Relaxed point defects in YMgKGe2Se6 (P312)

Each is one defect in a periodic cell, named by the atoms that it adds and removes. Nearby atoms may have rearranged, and its site needn't be the most stable one. Unless it was free, the lattice is the bulk crystal's, which may come from another functional.

One interstitial Se atom (Ge10K5Mg5Se31Y5, charge +3, atomic moments summing to 0.7 μB), loosely relaxed in r2SCAN+rVV10:
56
Lattice="-3.3667 -5.8313 8.5079 -10.1001 5.8313 0 -10.1001 -5.8313 -8.5079" pbc="T T T"
Se -11.259 -4.046 -5.801
Se -14.549 -2.143 -5.824
Se -17.847 -0.013 -5.81
Ge -13.582 -0.076 -5.322
Ge -10.006 -5.953 -5.172
Mg -6.853 -3.755 -4.366
Y -10.16 -1.991 -4.198
Y -13.398 -7.706 -4.144
Y -16.808 -2.023 -4.079
Mg -13.433 -3.934 -4.016
Ge -16.876 -5.876 -2.98
Ge -13.356 -0.023 -2.905
Ge -10.01 -5.728 -2.773
Se -5.505 -2.038 -2.751
Se -22.383 -4.03 -2.658
Se -19.205 -5.833 -2.551
Se -8.837 -0.06 -2.497
Se -12.223 2.013 -2.54
Se -15.686 -7.821 -2.378
Se -8.831 -3.747 -2.391
Se -15.713 -3.93 -2.303
Se -12.299 -2.013 -2.29
Se -15.67 0.024 -2.262
Se -12.306 -5.824 -2.248
Se -18.841 -1.72 -1.782
Se -17 -1.031 -0.139
K -20.44 -4.184 -0.013
K -6.567 -3.389 -0.043
K -3.28 1.813 0.018
K -9.946 2.02 -0.029
K -13.591 -4.043 0.083
Se -14.892 -1.569 1.778
Se -7.982 -5.923 2.124
Se -11.244 -0.093 2.211
Se -11.409 -7.911 2.346
Se -18.096 -4.001 2.437
Se -11.41 -3.907 2.399
Se -4.497 -3.637 2.446
Se -7.817 -1.945 2.495
Se -14.653 -5.797 2.615
Se -4.412 0.118 2.63
Se -7.928 1.984 2.628
Se -11.119 3.777 2.628
Ge -10.282 -5.925 2.818
Ge -13.535 0.123 2.764
Ge -6.7 0.03 3.162
Y -16.747 -2.024 3.987
Mg -10.236 1.613 4.02
Y -10.135 -1.999 4.135
Mg -6.577 -3.679 4.265
Mg -13.364 -4.152 4.376
Ge -9.974 -5.87 5.222
Ge -13.546 -0.082 5.155
Se -5.716 -5.803 5.757
Se -8.853 -3.914 5.839
Se -12.445 -2.053 5.811

One interstitial Se atom (Ge10K5Mg5Se31Y5, charge -1, atomic moments summing to 0.6 μB), loosely relaxed in r2SCAN+rVV10:
56
Lattice="-3.3667 -5.8313 8.5079 -10.1001 5.8313 0 -10.1001 -5.8313 -8.5079" pbc="T T T"
Se -11.272 -3.882 -6.068
Se -14.573 -2.009 -6.092
Se -17.949 0.104 -6.079
Ge -10.113 -5.844 -5.453
Mg -13.42 -3.921 -4.357
Y -16.861 -1.91 -4.361
Y -13.469 -7.782 -4.2
Y -10.1 -1.97 -4.243
Mg -6.775 -3.906 -4.137
Ge -13.5 0.019 -3.373
Ge -10.093 -5.84 -3.077
Se -15.524 -3.745 -2.755
Ge -16.823 -5.812 -2.681
Se -19.237 -5.807 -2.558
Se -12.417 -1.987 -2.642
Se -15.744 0.038 -2.559
Se -12.369 -5.768 -2.476
Se -19.071 -2.001 -2.508
Se -12.292 1.901 -2.534
Se -12.24 -9.718 -2.447
Se -15.702 -7.931 -2.449
Se -8.931 -3.882 -2.43
Se -5.64 -1.979 -2.402
Se -9.036 0.028 -2.446
Se -16.703 -5.017 -0.133
K -19.931 -3.886 0.03
K -6.701 -3.931 0.032
K -13.581 -3.843 -0.045
K -10.105 1.938 0.014
K -3.434 1.856 0.026
Ge -16.831 -5.774 2.088
Se -11.169 -7.869 2.525
Se -7.815 -5.771 2.549
Se -11.32 -3.919 2.488
Se -4.55 -3.877 2.514
Se -14.594 -2.002 2.513
Se -11.21 0.026 2.455
Se -7.929 1.881 2.544
Se -11.216 3.807 2.495
Se -14.487 -5.756 2.618
Se -7.799 -2.019 2.573
Se -4.479 -0.002 2.556
Se -18.087 -3.839 2.789
Ge -10.108 -5.849 3.115
Ge -13.479 -0.006 3.092
Ge -6.734 -0.027 3.366
Y -10.105 -1.971 4.218
Mg -10.086 1.914 4.242
Mg -13.487 -3.873 4.301
Mg -6.745 -3.861 4.297
Y -16.812 -1.905 4.347
Ge -10.116 -5.826 5.486
Ge -13.433 0.003 5.463
Se -12.371 -2.032 6.028
Se -5.612 -5.769 6.087
Se -8.946 -3.864 6.064

One interstitial Se atom (Ge10K5Mg5Se31Y5, charge -3, atomic moments summing to 0.7 μB), relaxed in r2SCAN+rVV10:
56
Lattice="-3.3667 -5.8313 8.5079 -10.1001 5.8313 0 -10.1001 -5.8313 -8.5079" pbc="T T T"
Se -11.253 -3.819 -5.982
Se -17.887 0.137 -6.004
Se -14.628 -2.11 -5.867
Ge -10.063 -5.773 -5.423
Mg -13.455 -3.85 -4.22
Y -16.838 -1.893 -4.226
Mg -6.688 -3.836 -4.129
Y -10.088 -1.919 -4.142
Ge -13.452 0.011 -3.431
Ge -10.093 -5.829 -3.043
Se -15.605 -7.966 -2.657
Se -19.298 -5.75 -2.666
Se -15.555 -3.703 -2.575
Se -12.215 -9.674 -2.54
Ge -16.818 -5.8 -2.508
Se -12.38 -5.776 -2.475
Se -19.126 -2.007 -2.458
Se -12.366 -1.944 -2.502
Se -15.704 0.121 -2.534
Se -12.276 1.935 -2.518
Se -8.906 -3.887 -2.396
Se -8.966 0.075 -2.358
Se -5.596 -1.908 -2.331
K -16.801 -9.301 0.023
Se -16.825 -5.842 0.023
K -19.805 -4.076 0.022
K -13.77 -4.067 0.023
K -6.735 -3.886 0.038
K -10.047 2.022 0.002
Se -4.512 -3.867 2.401
Se -11.208 0.04 2.37
Se -11.148 3.89 2.437
Se -11.286 -3.889 2.474
Se -14.594 -1.997 2.501
Se -11.16 -7.844 2.583
Ge -16.817 -5.793 2.554
Se -7.8 -5.724 2.566
Se -7.777 -1.919 2.556
Se -4.461 0.095 2.554
Se -7.915 1.953 2.582
Se -14.334 -5.757 2.695
Se -18.095 -3.67 2.706
Ge -13.469 0.005 3.027
Ge -10.099 -5.819 3.143
Ge -6.699 0.056 3.478
Mg -6.721 -3.821 4.215
Y -10.079 -1.921 4.174
Y -3.342 -1.898 4.186
Mg -10.083 1.949 4.17
Mg -13.476 -3.861 4.334
Y -16.801 -1.904 4.368
Ge -13.443 0.062 5.407
Ge -10.064 -5.763 5.522
Se -8.894 -3.786 6.044
Se -12.366 -1.972 5.983
Se -5.604 -5.711 6.078

K in place of one Y atom (Ge10K6Mg5Se30Y4, charge -2), relaxed in r2SCAN+rVV10:
55
Lattice="-3.3667 -5.8313 8.5079 -10.1001 5.8313 0 -10.1001 -5.8313 -8.5079" pbc="T T T"
Se -11.425 -4.035 -6.189
Se -17.949 0.043 -6.062
Se -14.546 -1.978 -6.043
Ge -10.145 -5.811 -5.453
Ge -13.41 0.036 -5.449
Mg -13.396 -3.841 -4.268
Mg -6.801 -3.844 -4.26
K -10.083 -1.956 -4.264
Y -16.817 -1.918 -4.29
Y -13.444 -7.727 -4.228
Ge -16.849 -5.829 -3.1
Ge -10.039 -5.816 -3.068
Ge -13.463 -0.064 -3.073
Se -19.102 -2.071 -2.562
Se -15.772 0.102 -2.564
Se -12.283 -9.683 -2.455
Se -15.729 -7.824 -2.492
Se -19.141 -5.822 -2.518
Se -12.349 -5.775 -2.479
Se -15.647 -3.893 -2.52
Se -5.645 -1.964 -2.462
Se -12.291 1.929 -2.477
Se -12.534 -2.056 -2.366
Se -8.793 -4.022 -2.328
Se -8.957 0.246 -2.336
K -20.105 -3.942 -0.037
K -13.453 -3.891 -0.007
K -6.629 -3.935 0.023
K -10.149 2.028 0.027
Se -11.012 -7.866 2.316
Se -14.587 -5.605 2.353
Se -18.073 -3.879 2.545
Se -11.271 -3.905 2.467
Se -4.527 -3.833 2.508
Se -14.551 -1.992 2.511
Se -7.852 -2.013 2.45
Se -11.188 0.044 2.483
Se -4.461 0.056 2.481
Se -7.919 1.949 2.46
Se -11.19 3.773 2.549
Se -7.758 -5.74 2.552
Ge -6.748 -0.017 3.042
Ge -10.085 -5.887 3.053
Ge -13.476 0.018 3.092
Y -10.129 -1.982 4.22
Mg -10.098 1.93 4.247
Mg -13.471 -3.967 4.256
Mg -6.72 -3.878 4.25
Y -16.847 -1.967 4.278
Ge -10.145 -5.798 5.437
Ge -13.459 0.027 5.458
Se -8.866 -3.854 5.949
Se -5.648 -5.775 6.036
Se -12.378 -1.99 6.017
K -6.832 -3.876 8.466

K in place of one Y atom (Ge10K6Mg5Se30Y4, charge -1, atomic moments summing to 0.7 μB), relaxed in r2SCAN+rVV10:
55
Lattice="-3.3667 -5.8313 8.5079 -10.1001 5.8313 0 -10.1001 -5.8313 -8.5079" pbc="T T T"
Se -11.436 -4.01 -6.177
Se -14.56 -1.966 -6.054
Se -17.963 0.063 -6.054
Ge -10.162 -5.797 -5.457
Ge -13.432 0.027 -5.484
Mg -13.426 -3.879 -4.282
Mg -6.794 -3.847 -4.266
K -10.029 -1.994 -4.261
Y -16.857 -1.94 -4.322
Y -13.446 -7.732 -4.201
Ge -16.851 -5.836 -3.107
Ge -10.049 -5.837 -3.069
Ge -13.468 -0.04 -3.033
Se -19.108 -2.081 -2.57
Se -15.794 0.112 -2.605
Se -12.276 -9.691 -2.453
Se -15.733 -7.818 -2.469
Se -19.143 -5.822 -2.54
Se -12.345 -5.753 -2.455
Se -15.657 -3.883 -2.545
Se -5.662 -1.963 -2.471
Se -12.304 1.935 -2.47
Se -12.525 -2.04 -2.407
Se -8.729 -4.079 -2.312
Se -8.973 0.236 -2.347
K -20.096 -3.991 -0.062
K -13.503 -3.864 -0.007
K -3.484 1.931 -0.04
K -10.144 2.05 0.028
K -6.571 -3.908 0.05
Se -10.95 -7.877 2.289
Se -14.593 -5.621 2.398
Se -11.288 -3.919 2.448
Se -7.845 -2.018 2.446
Se -7.916 1.939 2.434
Se -4.519 -3.836 2.534
Se -14.559 -1.997 2.537
Se -11.191 0.04 2.461
Se -4.456 0.045 2.486
Se -7.747 -5.727 2.556
Se -18.089 -3.866 2.584
Se -11.198 3.786 2.554
Ge -10.068 -5.87 3.05
Ge -6.745 -0.023 3.036
Ge -13.466 0.015 3.099
Y -10.124 -1.981 4.198
Mg -10.107 1.92 4.233
Mg -13.45 -3.927 4.273
Mg -6.714 -3.866 4.263
Y -16.845 -1.921 4.307
Ge -10.153 -5.791 5.436
Ge -13.453 0.021 5.465
Se -8.876 -3.853 5.948
Se -12.365 -1.996 6.015
Se -5.637 -5.775 6.062

K in place of one Mg atom (Ge10K6Mg4Se30Y5, charge -1), relaxed in r2SCAN+rVV10:
55
Lattice="-3.3667 -5.8313 8.5079 -10.1001 5.8313 0 -10.1001 -5.8313 -8.5079" pbc="T T T"
Se -18.022 -0.268 -6.279
Se -11.256 -3.892 -6.058
Se -14.572 -1.97 -6.039
Ge -10.099 -5.874 -5.46
Ge -13.458 0.051 -5.455
Mg -20.196 -3.856 -4.256
Mg -13.45 -3.884 -4.272
K -6.715 -3.902 -4.266
Y -16.833 -1.964 -4.26
Y -10.06 -1.969 -4.263
Ge -16.834 -5.865 -3.08
Ge -10.136 -5.817 -3.069
Ge -13.506 -0.031 -3.069
Se -12.253 -9.691 -2.462
Se -15.766 -7.883 -2.475
Se -12.448 -5.826 -2.539
Se -19.119 -5.748 -2.483
Se -15.657 -3.918 -2.494
Se -19.103 -1.987 -2.487
Se -12.317 -1.998 -2.54
Se -8.988 0.033 -2.472
Se -12.313 1.944 -2.485
Se -5.416 -1.757 -2.252
Se -9.21 -3.843 -2.241
Se -15.68 -0.262 -2.241
K -6.724 -3.901 -0.071
K -13.425 -3.905 -0.01
K -3.412 1.903 -0.001
K -10.086 2.006 -0.013
K -20.177 -3.883 0.052
Se -11.378 -7.598 2.225
Se -17.711 -3.784 2.224
Se -14.526 -5.825 2.524
Se -7.828 -5.786 2.471
Se -4.581 -3.894 2.468
Se -11.273 -3.799 2.522
Se -14.532 -1.972 2.48
Se -7.832 -2.039 2.453
Se -4.445 0.032 2.484
Se -11.151 0.101 2.464
Se -7.893 1.915 2.471
Se -11.271 3.8 2.517
Ge -10.128 -5.808 3.049
Ge -13.433 0.02 3.065
Ge -6.735 -0.045 3.06
Mg -6.757 -3.906 4.242
Y -16.814 -1.933 4.244
Y -10.093 -1.887 4.242
Mg -13.458 -3.899 4.255
Y -3.413 -1.979 4.257
Ge -10.058 -5.808 5.439
Ge -13.43 0.026 5.432
Se -5.606 -5.782 6.022
Se -8.925 -3.798 5.981
Se -12.351 -1.995 6.013

K in place of one Ge atom (Ge9K6Mg5Se30Y5, charge +1), loosely relaxed in r2SCAN+rVV10:
55
Lattice="-3.3667 -5.8313 8.5079 -10.1001 5.8313 0 -10.1001 -5.8313 -8.5079" pbc="T T T"
K -9.982 -4.987 -7.517
Se -14.794 -1.588 -6.323
Se -16.964 -0.267 -6.286
Se -12.255 -3.162 -6.011
Se -11.054 -7.587 -5.492
Ge -13.341 0.176 -5.458
Mg -6.454 -4 -4.501
Y -10.313 -1.911 -4.507
Se -9.104 -4.388 -4.05
Mg -20.133 -3.968 -4.061
Y -16.801 -2.014 -4.133
Y -13.521 -7.854 -4.009
Mg -13.473 -4.08 -3.971
Ge -10.361 -6.307 -3.618
Ge -13.402 -0.014 -3.064
Ge -16.857 -5.924 -2.931
Se -5.764 -2.135 -2.494
Se -19.048 -1.963 -2.477
Se -9.125 -0.1 -2.524
Se -15.695 0.055 -2.508
Se -12.295 -5.839 -2.365
Se -15.647 -3.939 -2.361
Se -12.319 -1.99 -2.401
Se -12.259 1.937 -2.374
Se -15.814 -7.935 -2.279
Se -19.134 -5.885 -2.335
Se -12.222 -9.738 -2.193
K -6.82 -3.968 0.024
K -19.677 -3.739 0.03
K -13.428 -3.611 0.079
K -10.009 1.747 0.076
K -4 1.819 0.077
Se -11.208 -7.91 2.391
Se -14.457 -5.533 2.413
Se -11.282 -3.889 2.523
Se -17.728 -3.612 2.542
Se -7.794 -5.819 2.587
Se -4.556 -3.846 2.613
Se -7.874 -2.067 2.572
Se -7.873 1.886 2.599
Se -14.546 -1.917 2.685
Se -4.466 -0.067 2.683
Se -11.168 0.123 2.653
Ge -10.122 -5.893 3.022
Ge -6.751 -0.099 3.21
Ge -13.453 0.069 3.245
Y -10.142 -1.98 4.321
Mg -13.451 -3.864 4.367
Mg -6.785 -3.887 4.352
Y -16.787 -1.838 4.523
Ge -10.224 -5.971 5.382
Ge -13.43 0.013 5.618
Se -9.052 -4.004 5.987
Se -12.356 -2.02 6.175
Se -5.607 -5.713 6.286

K in place of one Ge atom (Ge9K6Mg5Se30Y5, charge +3), relaxed in r2SCAN+rVV10:
55
Lattice="-3.3667 -5.8313 8.5079 -10.1001 5.8313 0 -10.1001 -5.8313 -8.5079" pbc="T T T"
K -9.863 -5.272 -7.903
Se -16.573 0.128 -6.241
Se -14.117 -2.112 -6.15
Se -12.066 -3.392 -5.888
Se -11.002 -7.371 -5.545
Ge -13.204 -0.018 -5.373
Y -10.182 -1.837 -4.317
Mg -20.119 -3.939 -4.201
Mg -6.741 -3.875 -4.169
Y -16.593 -2.038 -4.196
Mg -13.477 -4.171 -3.805
Ge -10.347 -6.267 -3.545
Se -9.187 -4.233 -3.301
Ge -16.909 -5.886 -3.006
Ge -13.442 0.016 -2.981
Se -18.922 -1.973 -2.668
Se -15.726 0.057 -2.456
Se -12.276 -9.726 -2.387
Se -15.829 -7.899 -2.428
Se -19.177 -5.808 -2.398
Se -5.744 -2.082 -2.426
Se -12.335 -1.972 -2.392
Se -9.067 -0.012 -2.449
Se -12.279 1.973 -2.413
Se -12.333 -6.022 -2.314
Se -15.682 -3.933 -2.329
K -19.947 -3.398 -0.174
K -7.272 -3.945 -0.105
K -3.845 1.688 -0.078
K -13.399 -3.657 0.067
K -10.094 1.785 0.068
Se -18.072 -4.145 2.319
Se -4.637 -3.866 2.437
Se -11.221 -7.952 2.486
Se -7.836 -5.932 2.495
Se -14.383 -5.576 2.46
Se -11.264 -3.9 2.503
Se -7.908 -1.949 2.464
Se -11.252 0.089 2.525
Se -7.864 2.038 2.496
Se -14.645 -2.023 2.643
Se -4.472 0.042 2.658
Ge -10.135 -5.903 3.037
Ge -13.553 0.044 3.077
Ge -6.77 0.005 3.128
Mg -6.805 -3.856 4.2
Y -3.456 -2.039 4.318
Y -10.142 -1.923 4.26
Mg -13.427 -3.827 4.379
Y -16.84 -1.827 4.507
Ge -10.175 -5.899 5.401
Ge -13.446 -0.001 5.443
Se -8.996 -3.929 5.918
Se -5.624 -5.719 6.136
Se -12.369 -1.982 6.13

K in place of one Ge atom (Ge9K6Mg5Se30Y5, charge -1), loosely relaxed in r2SCAN+rVV10:
55
Lattice="-3.3667 -5.8313 8.5079 -10.1001 5.8313 0 -10.1001 -5.8313 -8.5079" pbc="T T T"
K -13.537 -3.727 -8.411
K -10.032 -5.822 -8.137
Se -14.57 -1.975 -5.958
Se -11.254 -4.009 -5.768
Se -18.047 0.089 -5.726
Ge -13.459 0.001 -5.334
Y -13.412 -7.765 -4.268
Ge -10.086 -5.819 -4.229
Mg -13.454 -3.914 -4.228
Mg -6.766 -3.904 -4.197
Mg -20.157 -3.848 -4.229
Y -10.111 -2.007 -4.235
Y -16.864 -1.917 -4.196
Ge -16.805 -5.82 -3.058
Ge -13.469 -0.016 -2.962
Se -12.201 -5.782 -2.784
Se -19.213 -1.845 -2.755
Se -8.996 -4.035 -2.742
Se -15.719 -7.836 -2.465
Se -12.298 -9.725 -2.374
Se -19.097 -5.76 -2.436
Se -15.632 -3.882 -2.423
Se -12.342 -1.995 -2.387
Se -5.637 -2.013 -2.407
Se -15.741 0.04 -2.371
Se -9.033 0.033 -2.424
Se -12.278 1.966 -2.413
K -13.278 -4.155 -0.072
K -7.035 -3.902 -0.054
K -19.842 -3.53 -0.068
K -10.173 1.779 0.108
Se -4.466 0.01 2.435
Se -11.197 -7.802 2.462
Se -14.556 -5.76 2.537
Se -4.607 -3.903 2.475
Se -14.573 -2.042 2.533
Se -7.894 1.945 2.469
Se -7.806 -5.772 2.576
Se -18.015 -3.866 2.6
Se -11.288 -3.853 2.579
Se -7.876 -2.012 2.561
Se -11.202 0.013 2.577
Se -11.096 3.902 2.739
Ge -10.11 -5.835 3.127
Ge -13.512 -0.007 3.071
Ge -6.726 -0.002 3.073
Mg -13.488 -3.928 4.318
Mg -6.742 -3.855 4.311
Y -16.837 -1.944 4.34
Y -10.109 -1.934 4.363
Ge -13.481 0.024 5.438
Ge -10.122 -5.857 5.497
Se -5.654 -5.762 6.127
Se -8.934 -3.893 6.089
Se -12.412 -1.991 6.115

K in place of one Ge atom (Ge9K6Mg5Se30Y5, charge -3), relaxed in r2SCAN+rVV10:
55
Lattice="-3.3667 -5.8313 8.5079 -10.1001 5.8313 0 -10.1001 -5.8313 -8.5079" pbc="T T T"
K -10.057 -5.838 -7.985
Se -11.347 -3.811 -5.903
Se -14.555 -1.977 -5.918
Se -17.773 0.111 -5.923
Ge -13.438 -0.005 -5.327
Y -13.354 -7.732 -4.27
Y -10.116 -2.071 -4.253
Ge -10.087 -5.829 -4.185
Mg -13.404 -3.93 -4.243
Mg -6.793 -3.932 -4.233
Mg -20.15 -3.802 -4.229
Y -16.933 -1.855 -4.243
Ge -16.784 -5.811 -3.087
Ge -13.464 -0.024 -2.954
Se -12.369 -5.782 -2.691
Se -8.893 -3.892 -2.668
Se -19.12 -2.01 -2.644
Se -15.744 -7.857 -2.508
Se -19.082 -5.815 -2.473
Se -15.63 -3.864 -2.488
Se -5.622 -1.976 -2.398
Se -15.735 0.048 -2.365
Se -9.048 0.08 -2.449
Se -12.296 1.982 -2.398
Se -12.291 -9.725 -2.328
Se -12.32 -1.977 -2.338
K -13.362 -4.144 -0.082
K -6.997 -3.888 -0.05
K -19.848 -3.743 -0.004
K -16.886 -9.483 0.106
K -10.224 1.749 0.119
Se -11.184 -7.808 2.428
Se -4.463 -0.005 2.378
Se -7.897 1.934 2.423
Se -4.663 -3.918 2.519
Se -7.891 -2.006 2.542
Se -7.819 -5.762 2.59
Se -14.527 -5.708 2.58
Se -11.289 -3.856 2.556
Se -17.924 -3.828 2.609
Se -14.584 -2.024 2.564
Se -11.231 -0.051 2.569
Se -11.222 3.673 2.602
Ge -6.713 0.004 3.043
Ge -10.129 -5.845 3.116
Ge -13.526 0.007 3.108
Mg -13.496 -3.905 4.33
Mg -6.755 -3.848 4.317
Y -10.117 -1.941 4.348
Y -16.842 -1.924 4.364
Ge -10.139 -5.846 5.49
Ge -13.474 0.044 5.479
Se -8.939 -3.889 6.082
Se -12.41 -1.987 6.127
Se -5.65 -5.762 6.167

K in place of one Ge atom (Ge9K6Mg5Se30Y5, charge -2, atomic moments summing to 0.7 μB), loosely relaxed in r2SCAN+rVV10:
55
Lattice="-3.3667 -5.8313 8.5079 -10.1001 5.8313 0 -10.1001 -5.8313 -8.5079" pbc="T T T"
K -10.027 -5.818 -8.075
Se -14.565 -1.978 -5.948
Se -11.303 -3.92 -5.839
Se -17.921 0.103 -5.811
Ge -13.453 -0.006 -5.33
Y -13.373 -7.74 -4.278
Ge -10.078 -5.82 -4.216
Mg -13.438 -3.922 -4.242
Mg -6.776 -3.913 -4.205
Mg -20.153 -3.827 -4.241
Y -10.116 -2.049 -4.243
Y -16.896 -1.894 -4.219
Ge -16.795 -5.82 -3.069
Ge -13.469 -0.023 -2.958
Se -12.286 -5.774 -2.744
Se -8.944 -3.965 -2.702
Se -19.17 -1.923 -2.714
Se -15.727 -7.849 -2.487
Se -19.091 -5.784 -2.45
Se -12.293 -9.725 -2.36
Se -15.63 -3.879 -2.45
Se -12.337 -1.992 -2.368
Se -5.63 -1.993 -2.401
Se -15.74 0.041 -2.369
Se -9.047 0.056 -2.434
Se -12.289 1.971 -2.406
K -13.306 -4.162 -0.077
K -7.02 -3.893 -0.052
K -19.841 -3.619 -0.039
K -16.879 -9.528 0.102
K -10.21 1.777 0.12
Se -11.193 -7.803 2.446
Se -4.469 0.006 2.405
Se -7.897 1.938 2.444
Se -4.634 -3.91 2.497
Se -7.815 -5.765 2.585
Se -14.546 -5.735 2.562
Se -17.979 -3.85 2.611
Se -11.288 -3.853 2.573
Se -14.575 -2.036 2.552
Se -7.882 -2.011 2.555
Se -11.215 -0.016 2.579
Se -11.146 3.799 2.658
Ge -10.122 -5.839 3.127
Ge -13.52 0.001 3.089
Ge -6.721 0.001 3.062
Mg -13.491 -3.921 4.327
Mg -6.743 -3.852 4.316
Y -16.839 -1.933 4.354
Y -10.11 -1.938 4.363
Ge -10.136 -5.851 5.499
Ge -13.48 0.032 5.458
Se -8.935 -3.895 6.09
Se -12.412 -1.99 6.123
Se -5.652 -5.763 6.151

K in place of one Se atom (Ge10K6Mg5Se29Y5, charge +1), relaxed in r2SCAN+rVV10:
55
Lattice="-3.3667 -5.8313 8.5079 -10.1001 5.8313 0 -10.1001 -5.8313 -8.5079" pbc="T T T"
K -16.992 -1.79 -8.419
Se -11.253 -3.835 -5.962
Se -14.686 -1.959 -6.034
Ge -9.728 -5.796 -5.93
Ge -13.566 0.043 -5.414
Y -13.442 -7.75 -4.294
Mg -13.368 -3.971 -4.269
Mg -20.281 -3.79 -4.259
Y -10.19 -1.913 -4.198
Y -16.737 -2.161 -4.014
Mg -6.678 -3.606 -3.941
Ge -9.977 -5.772 -3.497
Ge -16.842 -5.861 -3.018
Ge -13.57 0.007 -3.05
Se -12.216 -5.787 -2.639
Se -19.099 -1.956 -2.612
Se -15.714 -7.842 -2.464
Se -8.934 -3.844 -2.521
Se -12.472 -1.99 -2.459
Se -15.874 0.068 -2.488
Se -12.414 1.972 -2.455
Se -12.311 -9.675 -2.431
Se -19.128 -5.704 -2.398
Se -15.534 -3.989 -2.359
Se -9.081 0.081 -2.376
Se -5.56 -1.857 -2.28
K -13.262 -4.013 0.033
K -6.831 -3.867 0.046
K -20.19 -3.354 -0.009
K -16.607 -9.742 0.067
K -10.462 1.859 0.07
Se -14.643 -5.719 2.531
Se -4.589 -3.889 2.508
Se -14.58 -2.02 2.539
Se -4.488 0.076 2.471
Se -7.97 1.99 2.519
Se -11.212 3.885 2.5
Se -7.861 -5.714 2.579
Se -18.221 -3.86 2.59
Se -11.327 -3.849 2.626
Se -7.881 -1.974 2.559
Se -11.214 0.04 2.582
Se -11.222 -7.792 2.652
Ge -13.51 0 3.133
Ge -6.752 0.022 3.106
Ge -10.121 -5.779 3.23
Mg -13.537 -3.891 4.337
Mg -6.72 -3.855 4.318
Y -16.855 -1.903 4.271
Y -10.131 -1.901 4.34
Ge -13.504 0.039 5.502
Ge -10.148 -5.76 5.602
Se -5.688 -5.784 6.078
Se -12.439 -1.995 6.118
Se -8.936 -3.798 6.167

K in place of one Se atom (Ge10K6Mg5Se29Y5, charge +3), loosely relaxed in r2SCAN+rVV10:
55
Lattice="-3.3667 -5.8313 8.5079 -10.1001 5.8313 0 -10.1001 -5.8313 -8.5079" pbc="T T T"
Se -11.307 -3.739 -6.116
Se -14.727 -1.941 -6.075
Ge -13.549 0.049 -5.48
Ge -10.778 -5.791 -5.212
Mg -13.5 -3.809 -4.394
Y -10.166 -1.827 -4.212
Mg -6.56 -3.571 -3.984
Y -16.679 -2.198 -4.005
Ge -9.713 -5.768 -3.113
Ge -13.555 0.02 -3.118
Ge -16.861 -5.881 -3.016
Se -12.162 -5.741 -2.859
Se -12.489 -2.012 -2.554
Se -15.867 0.084 -2.556
Se -19.059 -2.038 -2.521
Se -12.378 1.955 -2.517
Se -12.301 -9.691 -2.447
Se -15.781 -7.881 -2.433
Se -19.148 -5.703 -2.41
Se -15.502 -4.03 -2.374
Se -8.86 -3.744 -2.435
Se -9.033 0.052 -2.412
Se -5.49 -1.847 -2.315
K -13.279 -3.923 0.015
K -6.669 -3.856 0.04
K -20.248 -3.472 0.027
K -3.314 1.746 -0.011
K -10.385 1.775 -0.024
K -6.82 3.882 -0.017
Se -14.629 -5.784 2.439
Se -11.316 3.8 2.447
Se -7.846 -5.735 2.494
Se -4.599 -3.916 2.507
Se -18.17 -3.849 2.511
Se -14.547 -2.029 2.47
Se -7.877 -1.972 2.494
Se -11.199 0.065 2.534
Se -4.503 0.063 2.521
Se -11.318 -3.888 2.573
Se -7.988 2.015 2.555
Se -11.216 -7.842 2.653
Ge -13.489 -0.022 3.103
Ge -6.787 0.009 3.11
Ge -10.093 -5.808 3.162
Y -16.806 -1.898 4.198
Mg -13.507 -3.888 4.273
Mg -6.754 -3.894 4.273
Y -3.474 -2.015 4.259
Y -10.13 -1.921 4.268
Mg -10.201 1.93 4.269
Ge -10.099 -5.786 5.53
Ge -13.485 0.006 5.47
Se -5.661 -5.811 6.034
Se -8.921 -3.809 6.078
Se -12.414 -2.022 6.074

K in place of one Se atom (Ge10K6Mg5Se29Y5, charge -1), relaxed in r2SCAN+rVV10:
55
Lattice="-3.3667 -5.8313 8.5079 -10.1001 5.8313 0 -10.1001 -5.8313 -8.5079" pbc="T T T"
Se -11.239 -3.969 -6.067
Ge -9.749 -5.921 -5.858
Se -14.74 -1.963 -5.819
Ge -13.635 -0.036 -4.725
Mg -13.369 -3.966 -4.36
Y -10.261 -1.981 -4.263
Mg -6.8 -3.664 -3.958
Y -16.871 -2.229 -3.99
Ge -10.031 -5.908 -3.425
Ge -16.894 -5.881 -3.035
Se -12.324 -5.901 -2.726
Se -12.411 -2.27 -2.551
Se -16.261 -0.014 -2.586
Se -12.217 2.129 -2.591
Se -12.371 -9.758 -2.504
Se -15.766 -7.875 -2.528
Se -19.181 -5.792 -2.463
Se -9.071 -3.906 -2.517
Se -19.315 -2.158 -2.513
Se -9.074 -0.005 -2.435
Se -15.627 -4.031 -2.264
Se -5.589 -1.923 -2.328
Ge -13.63 -0.05 -2.152
K -13.179 -4.33 -0.019
K -6.955 -3.743 -0.03
K -10.327 1.91 -0.026
K -16.815 -9.62 0.073
K -17.24 -2.14 0.078
K -20.331 -5.692 0.632
Se -4.657 -3.921 2.389
Se -14.636 -2.067 2.351
Se -4.535 0.037 2.435
Se -11.259 -7.924 2.511
Se -7.897 -5.765 2.486
Se -7.922 -1.96 2.54
Se -11.278 -0.021 2.469
Se -8.052 1.971 2.478
Se -11.258 3.8 2.464
Se -11.34 -3.931 2.573
Se -14.814 -5.778 2.678
Se -18.26 -3.98 2.761
Ge -13.585 -0.053 3
Ge -10.175 -5.923 3.126
Ge -6.795 0.051 3.085
Mg -6.785 -3.879 4.237
Y -3.399 -2.004 4.153
Mg -10.256 1.937 4.211
Mg -13.566 -3.972 4.263
Y -16.855 -1.995 4.276
Y -10.202 -1.946 4.297
Ge -13.583 -0.009 5.384
Ge -10.16 -5.837 5.503
Se -5.76 -5.711 5.983
Se -8.984 -3.858 6.046
Se -12.424 -1.964 6.057
